Relaxed point defects in Zn8Te2Se5S (P3m1)

Each is one defect in a periodic cell, named by the atoms that it adds and removes. Nearby atoms may have rearranged, and its site needn't be the most stable one. Unless it was free, the lattice is the bulk crystal's, which may come from another functional.

One interstitial Se atom (S7Se36Te14Zn56, charge -2), relaxed in r2SCAN:
113
Lattice="-8.1184 -7.0307 0 -10.148 3.5154 0 -2.0296 3.5154 -26.6416" pbc="T T T"
Zn -8.129 2.337 -26.638
Zn -4.056 2.341 -26.638
Te -14.196 -1.172 -23.993
Te -10.14 -1.171 -24
Te -16.23 2.344 -23.996
Te -12.174 2.348 -23.994
Te -8.116 2.341 -23.991
Te -4.054 2.35 -23.993
Te -10.148 5.862 -23.998
Zn -12.162 -2.334 -22.938
Zn -8.112 -2.335 -22.944
Zn -14.2 1.179 -22.941
Zn -10.146 1.173 -22.942
Zn -6.08 1.176 -22.945
Zn -12.174 4.696 -22.942
Zn -8.114 4.695 -22.95
Te -12.181 -2.351 -20.333
Te -8.129 -2.348 -20.337
Te -14.216 1.171 -20.338
Te -10.165 1.167 -20.337
Te -6.092 1.174 -20.339
Te -12.182 4.694 -20.337
Te -8.126 4.694 -20.343
Zn -18.275 -1.18 -19.253
Zn -14.211 -1.179 -19.272
Zn -10.156 -1.183 -19.255
Zn -6.105 -1.179 -19.276
Zn -12.192 2.349 -19.27
Zn -8.131 2.341 -19.291
Zn -4.066 2.333 -19.252
Se -14.183 -1.166 -16.855
Se -6.1 -1.192 -16.859
Se -8.116 2.342 -16.877
Se -12.195 2.361 -16.853
Se -18.255 -1.187 -16.835
Se -10.142 -1.16 -16.838
Se -4.07 2.343 -16.837
Zn -8.123 -2.354 -15.983
Zn -16.194 -2.349 -16.016
Zn -12.161 -2.338 -15.982
Zn -14.21 1.175 -16.012
Zn -10.154 1.212 -16.021
Zn -6.106 1.153 -16.021
Zn -12.18 4.707 -15.971
Se -12.142 -2.36 -13.568
Se -8.159 -2.353 -13.57
Se -16.184 -2.35 -13.613
Se -6.145 1.127 -13.616
Se -14.218 1.174 -13.587
Se -10.189 1.234 -13.614
Se -2.042 1.233 -13.556
Zn -14.151 -1.192 -12.774
Zn -6.141 -1.22 -12.77
Zn -12.211 2.414 -12.781
Zn -8.14 2.343 -12.749
Zn -18.221 -1.182 -12.606
Zn -10.163 -1.113 -12.61
Zn -4.145 2.31 -12.617
Se -10.111 -3.511 -10.591
S -17.625 -1.553 -10.432
S -6.171 -1.442 -10.439
S -13.917 -1.119 -10.446
S -10.177 -0.45 -10.431
S -4.711 2.048 -10.421
S -8.147 2.331 -10.424
S -12.365 2.584 -10.448
Zn -7.928 -2.89 -9.774
Zn -15.7 -2.488 -9.807
Zn -11.803 -1.985 -9.785
Zn -6.467 0.805 -9.803
Zn -14.189 1.172 -9.796
Zn -2.571 1.332 -9.787
Zn -10.312 1.684 -9.786
Se -16.138 -2.372 -7.289
Se -8.097 -2.374 -7.325
Se -12.154 -2.328 -7.323
Se -6.152 1.103 -7.283
Se -14.208 1.169 -7.294
Se -2.058 1.171 -7.323
Se -10.173 1.259 -7.281
Zn -12.217 -4.703 -6.628
Zn -8.089 -4.729 -6.641
Zn -10.132 -1.145 -6.644
Zn -14.162 -1.176 -6.519
Zn -6.104 -1.217 -6.509
Zn -8.118 2.339 -6.506
Zn -12.205 2.365 -6.515
Se -12.19 -4.691 -4.092
Se -8.112 -4.698 -4.099
Se -10.132 -1.163 -4.102
Se -14.197 -1.172 -4.028
Se -6.08 -1.18 -4.022
Se -12.186 2.343 -4.025
Se -8.119 2.343 -4.017
Zn -10.147 -5.837 -3.309
Zn -16.242 -2.333 -3.274
Zn -12.147 -2.344 -3.316
Zn -8.123 -2.349 -3.307
Zn -4.054 -2.346 -3.253
Zn -10.148 1.166 -3.274
Zn -6.082 1.181 -3.269
Se -10.15 -5.858 -0.81
Se -16.239 -2.339 -0.788
Se -12.174 -2.343 -0.815
Se -8.124 -2.345 -0.809
Se -4.06 -2.343 -0.773
Se -10.149 1.166 -0.788
Se -6.082 1.173 -0.784
Zn -12.171 -4.683 0
Zn -8.128 -4.691 -0.005
Zn -14.202 -1.184 -0.002
Zn -10.156 -1.183 0.002
Zn -8.12 2.34 -0.005

One interstitial Se atom (S7Se36Te14Zn56, charge -1, atomic moments summing to 0.7 μB), relaxed in r2SCAN:
113
Lattice="-8.1184 -7.0307 0 -10.148 3.5154 0 -2.0296 3.5154 -26.6416" pbc="T T T"
Zn -14.192 -1.167 -26.629
Zn -10.145 -1.173 -26.638
Zn -12.17 2.333 -26.631
Zn -8.114 2.337 -26.631
Zn -4.044 2.337 -26.634
Zn -10.136 5.848 -26.637
Te -14.194 -1.168 -23.991
Te -10.133 -1.173 -23.998
Te -16.222 2.34 -24
Te -12.164 2.345 -23.995
Te -8.111 2.347 -23.992
Te -4.048 2.352 -23.995
Te -10.141 5.864 -23.997
Zn -6.078 1.174 -22.952
Zn -8.109 4.698 -22.954
Zn -12.159 -2.332 -22.944
Zn -8.103 -2.334 -22.949
Zn -14.193 1.182 -22.945
Zn -10.137 1.174 -22.944
Zn -12.167 4.693 -22.95
Te -12.19 -2.348 -20.335
Te -8.124 -2.348 -20.337
Te -14.216 1.172 -20.341
Te -10.166 1.169 -20.335
Te -6.096 1.165 -20.343
Te -12.179 4.689 -20.341
Te -8.125 4.696 -20.348
Zn -18.275 -1.182 -19.266
Zn -14.22 -1.173 -19.287
Zn -10.158 -1.183 -19.269
Zn -6.1 -1.185 -19.273
Zn -12.194 2.348 -19.272
Zn -8.127 2.343 -19.305
Zn -4.069 2.328 -19.278
Se -14.218 -1.168 -16.863
Se -8.105 2.339 -16.882
Se -4.071 2.329 -16.853
Se -18.272 -1.179 -16.837
Se -10.153 -1.174 -16.842
Se -6.091 -1.192 -16.846
Se -12.195 2.356 -16.847
Zn -12.198 -2.352 -16.06
Zn -10.147 1.205 -16.076
Zn -16.233 -2.354 -16.047
Zn -8.12 -2.347 -16.009
Zn -14.202 1.164 -16.015
Zn -6.095 1.155 -16.038
Zn -12.186 4.704 -16.002
Se -10.167 1.208 -13.664
Se -16.229 -2.365 -13.618
Se -12.223 -2.386 -13.633
Se -8.155 -2.348 -13.577
Se -6.129 1.121 -13.609
Se -14.189 1.15 -13.573
Se -2.059 1.201 -13.561
Zn -14.206 -1.209 -12.758
Zn -6.106 -1.233 -12.806
Zn -8.151 2.312 -12.807
Zn -18.253 -1.198 -12.729
Zn -10.236 -1.175 -12.741
Zn -4.141 2.32 -12.726
Zn -12.164 2.356 -12.742
S -10.993 -0.407 -10.692
Se -9.979 -2.965 -10.532
S -6.065 -1.327 -10.455
S -8.13 2.221 -10.46
S -17.966 -1.532 -10.437
S -14.279 -1.183 -10.423
S -4.442 2.219 -10.43
S -12.296 2.619 -10.42
Zn -12.282 -2.324 -9.771
Zn -6.24 0.958 -9.765
Zn -14.136 1.189 -9.788
Zn -2.164 1.485 -9.835
Zn -7.75 -2.761 -9.701
Zn -16.039 -2.56 -9.744
Zn -10.257 1.511 -9.74
Se -16.179 -2.392 -7.26
Se -8.024 -2.378 -7.272
Se -12.159 -2.347 -7.305
Se -6.09 1.114 -7.276
Se -14.155 1.154 -7.299
Se -10.124 1.201 -7.29
Se -2.015 1.203 -7.327
Zn -12.176 -4.706 -6.55
Zn -10.104 -1.189 -6.598
Zn -8.087 -4.726 -6.513
Zn -14.17 -1.192 -6.499
Zn -6.026 -1.212 -6.468
Zn -8.085 2.306 -6.468
Zn -12.156 2.368 -6.522
Se -12.158 -4.697 -4.058
Se -10.111 -1.178 -4.087
Se -8.096 -4.702 -4.032
Se -14.173 -1.176 -4.026
Se -6.053 -1.182 -4.005
Se -12.15 2.344 -4.038
Se -8.089 2.333 -4.005
Zn -12.129 -2.347 -3.279
Zn -8.096 -2.344 -3.26
Zn -10.122 1.158 -3.257
Zn -10.132 -5.854 -3.25
Zn -16.208 -2.341 -3.25
Zn -4.02 -2.345 -3.242
Zn -6.052 1.172 -3.244
Se -10.138 -5.859 -0.78
Se -16.229 -2.347 -0.781
Se -12.163 -2.341 -0.798
Se -8.108 -2.342 -0.789
Se -4.045 -2.342 -0.776
Se -10.136 1.164 -0.786
Se -6.067 1.171 -0.776
Zn -14.197 -1.181 0.001

One interstitial Te atom (S7Se35Te15Zn56, charge -2), loosely relaxed in r2SCAN:
113
Lattice="-8.1184 -7.0307 0 -10.148 3.5154 0 -2.0296 3.5154 -26.6416" pbc="T T T"
Zn -12.185 2.33 -26.637
Zn -8.131 2.336 -26.636
Zn -4.056 2.342 -26.636
Te -14.198 -1.171 -23.996
Te -10.143 -1.169 -24.002
Te -16.231 2.343 -23.998
Te -12.173 2.349 -23.995
Te -8.118 2.344 -23.991
Te -4.054 2.353 -23.993
Te -10.149 5.863 -23.996
Zn -12.164 -2.332 -22.94
Zn -8.113 -2.332 -22.945
Zn -14.201 1.18 -22.945
Zn -10.146 1.175 -22.943
Zn -6.082 1.176 -22.948
Zn -12.175 4.697 -22.943
Zn -8.115 4.697 -22.95
Te -12.186 -2.346 -20.337
Te -8.13 -2.341 -20.341
Te -14.216 1.18 -20.346
Te -10.163 1.173 -20.342
Te -6.091 1.173 -20.346
Te -12.182 4.696 -20.341
Te -8.128 4.696 -20.347
Zn -18.276 -1.174 -19.26
Zn -14.216 -1.169 -19.285
Zn -10.16 -1.177 -19.264
Zn -6.103 -1.177 -19.279
Zn -8.127 2.343 -19.301
Zn -4.068 2.337 -19.263
Zn -12.192 2.351 -19.278
Se -14.189 -1.159 -16.873
Se -10.142 -1.156 -16.851
Se -6.092 -1.181 -16.868
Se -8.111 2.344 -16.891
Se -4.067 2.347 -16.85
Se -12.192 2.356 -16.867
Se -18.249 -1.18 -16.845
Zn -16.193 -2.35 -16.032
Zn -12.168 -2.33 -16.01
Zn -8.114 -2.341 -16.005
Zn -14.208 1.178 -16.028
Zn -10.15 1.214 -16.042
Zn -6.1 1.161 -16.031
Zn -12.175 4.701 -15.999
Se -16.182 -2.351 -13.629
Se -12.153 -2.357 -13.596
Se -8.153 -2.349 -13.596
Se -6.144 1.127 -13.627
Se -14.214 1.18 -13.604
Se -10.183 1.237 -13.635
Se -2.037 1.223 -13.589
Zn -14.153 -1.184 -12.793
Zn -6.139 -1.222 -12.79
Zn -8.138 2.343 -12.758
Zn -12.203 2.412 -12.8
Zn -18.208 -1.188 -12.614
Zn -10.177 -1.103 -12.622
Zn -4.143 2.303 -12.617
Te -10.108 -3.509 -10.577
S -13.946 -1.099 -10.458
S -12.377 2.551 -10.46
S -17.54 -1.568 -10.444
S -6.132 -1.432 -10.45
S -10.214 -0.375 -10.449
S -4.771 1.986 -10.429
S -8.148 2.324 -10.427
Zn -15.652 -2.535 -9.77
Zn -11.861 -1.85 -9.751
Zn -6.523 0.774 -9.763
Zn -14.187 1.167 -9.78
Zn -2.675 1.218 -9.762
Zn -10.308 1.742 -9.763
Zn -7.769 -2.918 -9.728
Se -16.136 -2.379 -7.267
Se -8.072 -2.386 -7.301
Se -12.16 -2.312 -7.307
Se -6.159 1.1 -7.261
Se -2.076 1.149 -7.313
Se -14.205 1.167 -7.279
Se -10.174 1.26 -7.273
Zn -12.221 -4.698 -6.629
Zn -8.101 -4.749 -6.639
Zn -10.12 -1.149 -6.646
Zn -14.166 -1.174 -6.491
Zn -6.093 -1.218 -6.483
Zn -8.122 2.335 -6.483
Zn -12.205 2.357 -6.488
Se -12.194 -4.692 -4.09
Se -8.118 -4.703 -4.096
Se -10.131 -1.166 -4.101
Se -14.203 -1.172 -4.009
Se -6.077 -1.181 -4.004
Se -12.178 2.336 -4.006
Se -8.119 2.343 -4.001
Zn -10.152 -5.839 -3.304
Zn -8.125 -2.354 -3.302
Zn -16.251 -2.333 -3.261
Zn -12.148 -2.346 -3.314
Zn -10.14 1.157 -3.259
Zn -6.081 1.18 -3.256
Zn -4.05 -2.345 -3.239
Se -10.151 -5.857 -0.807
Se -16.241 -2.341 -0.781
Se -12.174 -2.343 -0.813
Se -8.125 -2.348 -0.807
Se -4.061 -2.343 -0.765
Se -10.148 1.164 -0.778
Se -6.082 1.173 -0.775
Zn -12.172 -4.682 0.002
Zn -8.128 -4.692 -0.004
Zn -14.203 -1.185 -0.001
Zn -8.12 2.339 0.001

One interstitial Te atom (S7Se35Te15Zn56, charge -1, atomic moments summing to 0.7 μB), loosely relaxed in r2SCAN:
113
Lattice="-8.1184 -7.0307 0 -10.148 3.5154 0 -2.0296 3.5154 -26.6416" pbc="T T T"
Zn -14.191 -1.17 -26.631
Zn -10.147 -1.176 -26.638
Zn -16.224 2.33 -26.637
Zn -12.168 2.33 -26.631
Zn -8.114 2.335 -26.629
Zn -4.041 2.337 -26.632
Zn -10.137 5.846 -26.638
Te -14.188 -1.17 -23.993
Te -10.134 -1.171 -23.997
Te -16.221 2.345 -23.998
Te -12.159 2.346 -23.996
Te -8.11 2.346 -23.991
Te -4.045 2.35 -23.994
Te -10.143 5.862 -23.997
Zn -6.075 1.178 -22.952
Zn -8.106 4.699 -22.955
Zn -12.158 -2.335 -22.94
Zn -8.102 -2.333 -22.948
Zn -14.19 1.184 -22.947
Zn -10.135 1.175 -22.942
Zn -12.166 4.691 -22.947
Te -8.124 4.696 -20.353
Te -12.185 -2.348 -20.333
Te -8.128 -2.347 -20.337
Te -14.205 1.178 -20.345
Te -10.159 1.174 -20.335
Te -6.089 1.166 -20.348
Te -12.178 4.692 -20.344
Zn -18.272 -1.183 -19.272
Zn -14.218 -1.171 -19.298
Zn -10.158 -1.179 -19.273
Zn -6.096 -1.184 -19.288
Zn -8.116 2.347 -19.318
Zn -4.066 2.329 -19.284
Zn -12.188 2.353 -19.28
Se -14.213 -1.166 -16.876
Se -6.077 -1.184 -16.865
Se -8.097 2.345 -16.899
Se -4.066 2.326 -16.863
Se -12.186 2.358 -16.856
Se -18.266 -1.18 -16.846
Se -10.151 -1.171 -16.85
Zn -16.225 -2.352 -16.057
Zn -12.199 -2.356 -16.075
Zn -10.135 1.21 -16.094
Zn -6.094 1.158 -16.054
Zn -8.102 -2.34 -16.043
Zn -14.195 1.166 -16.034
Zn -12.18 4.705 -16.006
Se -12.237 -2.399 -13.651
Se -10.16 1.224 -13.683
Se -16.223 -2.37 -13.627
Se -8.132 -2.339 -13.618
Se -6.125 1.116 -13.627
Se -14.177 1.16 -13.589
Se -2.048 1.205 -13.565
Zn -14.202 -1.201 -12.783
Zn -10.25 -1.151 -12.806
Zn -6.098 -1.235 -12.812
Zn -8.137 2.307 -12.81
Zn -18.233 -1.191 -12.724
Zn -4.142 2.3 -12.701
Zn -12.157 2.365 -12.742
S -11.055 -0.319 -10.754
Te -10.002 -2.957 -10.519
S -6.038 -1.343 -10.455
S -8.141 2.212 -10.461
S -17.918 -1.541 -10.432
S -14.309 -1.156 -10.439
S -4.53 2.175 -10.425
S -12.299 2.628 -10.414
Zn -6.287 0.91 -9.757
Zn -14.121 1.203 -9.78
Zn -2.303 1.407 -9.81
Zn -16.017 -2.582 -9.732
Zn -12.344 -2.154 -9.7
Zn -10.251 1.526 -9.729
Zn -7.625 -2.803 -9.632
Se -12.179 -2.329 -7.262
Se -14.156 1.149 -7.292
Se -6.1 1.105 -7.266
Se -10.128 1.194 -7.288
Se -2.027 1.185 -7.316
Se -16.172 -2.401 -7.25
Se -8.003 -2.388 -7.23
Zn -12.186 -4.712 -6.557
Zn -10.098 -1.19 -6.587
Zn -8.089 -4.745 -6.521
Zn -14.189 -1.182 -6.451
Zn -8.089 2.299 -6.461
Zn -12.161 2.354 -6.508
Zn -6.013 -1.207 -6.44
Se -12.161 -4.699 -4.063
Se -10.107 -1.183 -4.082
Se -8.095 -4.711 -4.039
Se -14.183 -1.176 -3.993
Se -6.05 -1.184 -3.987
Se -12.152 2.34 -4.031
Se -8.091 2.327 -4.003
Zn -10.133 -5.854 -3.255
Zn -12.129 -2.353 -3.277
Zn -8.094 -2.357 -3.257
Zn -10.124 1.156 -3.259
Zn -16.218 -2.353 -3.237
Zn -4.019 -2.342 -3.224
Zn -6.052 1.173 -3.242
Se -10.139 -5.862 -0.786
Se -16.23 -2.349 -0.775
Se -12.16 -2.344 -0.799
Se -8.107 -2.346 -0.789
Se -4.043 -2.345 -0.766
Se -10.135 1.161 -0.79
Se -6.067 1.169 -0.777

One interstitial Zn atom (S7Se35Te14Zn57, charge +2), relaxed in r2SCAN:
113
Lattice="-8.1184 -7.0307 0 -10.148 3.5154 0 -2.0296 3.5154 -26.6416" pbc="T T T"
Te -16.228 2.354 -24.133
Te -14.198 -1.205 -24.025
Te -10.165 -1.155 -24.026
Te -8.137 2.343 -24.023
Te -12.154 2.37 -24.026
Te -4.021 2.362 -24.017
Te -10.132 5.824 -24.028
Zn -8.172 -2.375 -23.073
Zn -14.135 1.137 -23.055
Zn -10.148 1.178 -22.959
Zn -6.075 1.261 -23.038
Zn -12.166 4.699 -22.955
Zn -8.1 4.682 -22.957
Zn -12.163 -2.335 -22.944
Zn -16.243 2.336 -21.559
Te -12.184 -2.352 -20.324
Te -8.156 -2.377 -20.334
Te -14.182 1.134 -20.321
Te -10.181 1.159 -20.343
Te -6.093 1.208 -20.316
Te -8.107 4.639 -20.34
Te -12.176 4.706 -20.34
Zn -18.232 -1.26 -19.232
Zn -14.233 -1.264 -19.212
Zn -10.202 -1.146 -19.225
Zn -8.204 2.31 -19.22
Zn -12.151 2.397 -19.229
Zn -4.007 2.353 -19.216
Zn -6.1 -1.189 -19.03
Se -18.263 -1.183 -16.827
Se -14.206 -1.179 -16.811
Se -10.139 -1.183 -16.82
Se -12.173 2.334 -16.824
Se -8.122 2.336 -16.818
Se -4.058 2.328 -16.815
Se -6.091 -1.176 -16.701
Zn -12.17 -2.351 -16.003
Zn -8.147 -2.374 -15.964
Zn -16.237 -2.341 -15.989
Zn -14.169 1.153 -15.973
Zn -10.142 1.165 -15.988
Zn -6.091 1.214 -15.964
Zn -12.17 4.68 -15.991
Se -16.238 -2.351 -13.564
Se -12.179 -2.35 -13.573
Se -14.203 1.158 -13.55
Se -10.146 1.161 -13.56
Se -2.035 1.163 -13.564
Se -8.124 -2.355 -13.545
Se -6.089 1.172 -13.546
Zn -18.273 -1.196 -12.743
Zn -14.207 -1.196 -12.737
Zn -10.161 -1.187 -12.735
Zn -6.09 -1.184 -12.738
Zn -12.174 2.33 -12.741
Zn -8.125 2.34 -12.737
Zn -4.058 2.342 -12.737
S -8.119 -4.699 -10.422
S -14.209 -1.183 -10.415
S -10.15 -1.177 -10.415
S -6.088 -1.179 -10.417
S -12.177 2.336 -10.419
S -8.117 2.338 -10.418
S -4.053 2.336 -10.416
Zn -8.117 -2.35 -9.767
Zn -16.237 -2.346 -9.764
Zn -12.178 -2.349 -9.762
Zn -14.204 1.169 -9.766
Zn -10.147 1.177 -9.767
Zn -6.081 1.173 -9.769
Zn -2.024 1.161 -9.76
Se -16.234 -2.346 -7.302
Se -12.182 -2.347 -7.301
Se -8.122 -2.347 -7.309
Se -14.21 1.167 -7.304
Se -10.148 1.171 -7.311
Se -6.093 1.165 -7.312
Se -2.033 1.163 -7.302
Zn -12.188 -4.701 -6.543
Zn -8.122 -4.698 -6.543
Zn -14.213 -1.18 -6.522
Zn -10.151 -1.174 -6.541
Zn -6.095 -1.181 -6.537
Zn -12.178 2.33 -6.533
Zn -8.122 2.336 -6.54
Se -12.173 -4.704 -4.072
Se -8.121 -4.689 -4.07
Se -10.145 -1.172 -4.069
Se -6.092 -1.172 -4.064
Se -12.175 2.343 -4.063
Se -8.115 2.332 -4.071
Se -14.205 -1.183 -4.038
Zn -10.141 -5.856 -3.307
Zn -16.255 -2.36 -3.321
Zn -12.152 -2.364 -3.327
Zn -8.117 -2.343 -3.312
Zn -4.058 -2.328 -3.324
Zn -10.146 1.177 -3.315
Zn -6.083 1.178 -3.311
Se -10.152 -5.862 -0.82
Se -16.278 -2.368 -0.82
Se -12.145 -2.368 -0.825
Se -8.125 -2.34 -0.825
Se -4.057 -2.309 -0.824
Se -10.148 1.176 -0.827
Se -6.089 1.158 -0.827
Zn -14.213 -1.183 -0.475
Zn -12.19 -4.724 -0.059
Zn -8.15 -4.673 -0.058
Zn -10.139 -1.155 -0.057
Zn -6.113 -1.18 -0.056
Zn -8.109 2.306 -0.059
Zn -2.008 -1.171 -0.05

One interstitial Zn atom (S7Se35Te14Zn57, charge +1, atomic moments summing to 0.6 μB), relaxed in r2SCAN:
113
Lattice="-8.1184 -7.0307 0 -10.148 3.5154 0 -2.0296 3.5154 -26.6416" pbc="T T T"
Te -16.222 2.336 -24.381
Te -14.194 -1.173 -24.011
Te -10.144 -1.177 -24.002
Te -8.121 2.322 -24.006
Te -4.055 2.345 -23.998
Te -12.179 2.357 -24.006
Te -10.127 5.852 -24.002
Zn -8.071 -2.315 -23.051
Zn -6.081 1.124 -23.035
Zn -14.234 1.193 -23.038
Zn -10.159 1.171 -22.959
Zn -12.168 4.706 -22.955
Zn -8.091 4.672 -22.963
Zn -12.169 -2.337 -22.946
Zn -16.248 2.34 -21.63
Te -8.168 -2.389 -20.279
Te -12.187 -2.346 -20.32
Te -14.177 1.131 -20.277
Te -10.177 1.165 -20.336
Te -6.096 1.23 -20.268
Te -12.178 4.697 -20.33
Te -8.113 4.656 -20.339
Zn -18.242 -1.255 -19.226
Zn -14.23 -1.253 -19.215
Zn -10.199 -1.149 -19.226
Zn -8.198 2.332 -19.222
Zn -12.152 2.383 -19.229
Zn -4.013 2.359 -19.215
Zn -6.106 -1.181 -19.062
Se -18.261 -1.184 -16.809
Se -14.209 -1.186 -16.801
Se -10.147 -1.177 -16.81
Se -12.172 2.34 -16.812
Se -8.126 2.334 -16.805
Se -4.045 2.332 -16.8
Se -6.089 -1.178 -16.708
Zn -8.142 -2.363 -15.985
Zn -16.238 -2.348 -15.993
Zn -12.171 -2.348 -16.006
Zn -14.176 1.154 -15.991
Zn -10.148 1.167 -15.995
Zn -6.085 1.204 -15.989
Zn -12.162 4.682 -15.987
Se -16.239 -2.352 -13.559
Se -8.124 -2.355 -13.551
Se -12.179 -2.349 -13.567
Se -14.204 1.158 -13.554
Se -10.146 1.162 -13.556
Se -6.089 1.173 -13.555
Se -2.035 1.163 -13.553
Zn -6.09 -1.182 -12.75
Zn -18.272 -1.194 -12.748
Zn -14.208 -1.193 -12.744
Zn -10.157 -1.187 -12.741
Zn -12.176 2.328 -12.748
Zn -8.123 2.338 -12.743
Zn -4.062 2.34 -12.743
S -8.118 -4.699 -10.422
S -14.209 -1.182 -10.417
S -10.15 -1.178 -10.417
S -6.089 -1.179 -10.423
S -12.179 2.335 -10.422
S -8.118 2.336 -10.419
S -4.054 2.335 -10.418
Zn -8.116 -2.351 -9.77
Zn -16.237 -2.349 -9.764
Zn -12.178 -2.349 -9.763
Zn -14.205 1.169 -9.767
Zn -10.149 1.175 -9.77
Zn -6.082 1.172 -9.772
Zn -2.025 1.16 -9.763
Se -16.235 -2.349 -7.305
Se -12.182 -2.348 -7.306
Se -8.122 -2.347 -7.315
Se -14.21 1.167 -7.308
Se -10.148 1.169 -7.318
Se -6.093 1.164 -7.317
Se -2.034 1.163 -7.308
Zn -12.188 -4.703 -6.538
Zn -8.123 -4.698 -6.539
Zn -14.213 -1.18 -6.514
Zn -10.15 -1.174 -6.539
Zn -6.097 -1.182 -6.532
Zn -12.176 2.331 -6.531
Zn -8.123 2.331 -6.535
Se -12.172 -4.716 -4.077
Se -8.127 -4.683 -4.078
Se -14.205 -1.179 -4.053
Se -10.137 -1.169 -4.079
Se -6.096 -1.169 -4.072
Se -12.162 2.347 -4.072
Se -8.117 2.325 -4.078
Zn -10.136 -5.857 -3.275
Zn -16.258 -2.362 -3.33
Zn -12.147 -2.366 -3.344
Zn -8.116 -2.341 -3.289
Zn -4.052 -2.317 -3.332
Zn -10.144 1.173 -3.286
Zn -6.088 1.176 -3.286
Se -16.287 -2.372 -0.873
Se -12.126 -2.382 -0.884
Se -4.055 -2.289 -0.873
Se -10.147 -5.86 -0.802
Se -8.117 -2.345 -0.813
Se -10.148 1.169 -0.811
Se -6.097 1.168 -0.815
Zn -14.202 -1.183 -0.398
Zn -12.189 -4.708 -0.044
Zn -8.126 -4.688 -0.031
Zn -10.152 -1.176 -0.039
Zn -6.095 -1.179 -0.039
Zn -2.021 -1.175 -0.029
Zn -8.118 2.335 -0.035

S in place of one Zn atom (S8Se35Te14Zn55, charge +2), relaxed in r2SCAN:
112
Lattice="-8.1184 -7.0307 0 -10.148 3.5154 0 -2.0296 3.5154 -26.6416" pbc="T T T"
Te -10.184 -1.152 -24.092
Te -16.203 2.383 -24.096
Te -10.081 5.78 -24.056
Te -14.09 -1.168 -24.021
Te -4.066 2.286 -24.015
Te -12.22 2.354 -24.012
Te -8.181 2.399 -24.015
S -8.104 -2.271 -23.179
Zn -10.169 1.22 -22.874
Zn -6.158 1.256 -22.875
Zn -12.171 4.703 -22.868
Zn -7.975 4.735 -22.851
Zn -12.156 -2.446 -22.845
Zn -14.207 1.13 -22.839
Te -12.18 -2.355 -20.287
Te -14.225 1.168 -20.279
Te -10.161 1.155 -20.303
Te -6.093 1.161 -20.305
Te -12.174 4.686 -20.3
Te -8.122 4.681 -20.291
Te -8.129 -2.357 -20.16
Zn -18.273 -1.208 -19.196
Zn -14.218 -1.186 -19.218
Zn -10.177 -1.179 -19.192
Zn -6.097 -1.171 -19.192
Zn -12.182 2.341 -19.235
Zn -8.127 2.321 -19.238
Zn -4.06 2.328 -19.225
Se -18.265 -1.182 -16.791
Se -14.201 -1.178 -16.81
Se -10.152 -1.17 -16.789
Se -6.084 -1.173 -16.789
Se -12.177 2.34 -16.821
Se -8.118 2.341 -16.824
Se -4.06 2.337 -16.817
Zn -16.228 -2.343 -15.997
Zn -12.175 -2.35 -15.997
Zn -8.116 -2.344 -15.994
Zn -14.197 1.165 -15.995
Zn -10.146 1.183 -15.997
Zn -6.087 1.18 -15.997
Zn -12.179 4.686 -15.998
Se -16.235 -2.342 -13.562
Se -12.182 -2.344 -13.562
Se -8.121 -2.341 -13.557
Se -14.206 1.17 -13.559
Se -10.147 1.175 -13.56
Se -6.094 1.175 -13.56
Se -2.036 1.169 -13.562
Zn -18.271 -1.179 -12.758
Zn -10.158 -1.175 -12.751
Zn -6.09 -1.177 -12.751
Zn -14.207 -1.176 -12.745
Zn -12.179 2.333 -12.748
Zn -8.124 2.346 -12.743
Zn -4.066 2.341 -12.747
S -8.12 -4.691 -10.425
S -14.209 -1.172 -10.413
S -10.147 -1.172 -10.418
S -6.09 -1.175 -10.418
S -12.18 2.341 -10.416
S -8.118 2.344 -10.411
S -4.054 2.343 -10.415
Zn -16.239 -2.334 -9.78
Zn -12.176 -2.339 -9.775
Zn -8.116 -2.347 -9.777
Zn -14.206 1.176 -9.773
Zn -10.152 1.179 -9.777
Zn -6.079 1.175 -9.779
Zn -2.024 1.168 -9.775
Se -16.238 -2.339 -7.309
Se -12.18 -2.345 -7.308
Se -8.121 -2.341 -7.308
Se -14.207 1.179 -7.308
Se -10.151 1.176 -7.312
Se -6.095 1.172 -7.313
Se -2.034 1.17 -7.309
Zn -12.187 -4.698 -6.563
Zn -8.125 -4.694 -6.564
Zn -14.211 -1.17 -6.565
Zn -10.153 -1.17 -6.564
Zn -6.091 -1.174 -6.559
Zn -12.179 2.341 -6.553
Zn -8.125 2.343 -6.564
Se -12.176 -4.686 -4.076
Se -8.12 -4.68 -4.072
Se -14.206 -1.169 -4.071
Se -10.149 -1.167 -4.075
Se -6.088 -1.164 -4.072
Se -12.179 2.346 -4.068
Se -8.118 2.335 -4.075
Zn -16.236 -2.348 -3.362
Zn -10.147 -5.851 -3.331
Zn -12.172 -2.339 -3.335
Zn -8.115 -2.326 -3.33
Zn -4.06 -2.333 -3.328
Zn -10.151 1.179 -3.322
Zn -6.082 1.183 -3.323
Se -10.16 -5.863 -0.825
Se -16.242 -2.352 -0.841
Se -12.177 -2.341 -0.826
Se -8.122 -2.324 -0.825
Se -4.061 -2.315 -0.822
Se -10.155 1.17 -0.818
Se -6.071 1.174 -0.821
Zn -8.128 -4.684 -0.206
Zn -14.218 -1.161 -0.211
Zn -12.179 -4.682 -0.061
Zn -10.159 -1.174 -0.059
Zn -6.097 -1.171 -0.059
Zn -2.022 -1.17 -0.056
Zn -8.114 2.326 -0.149
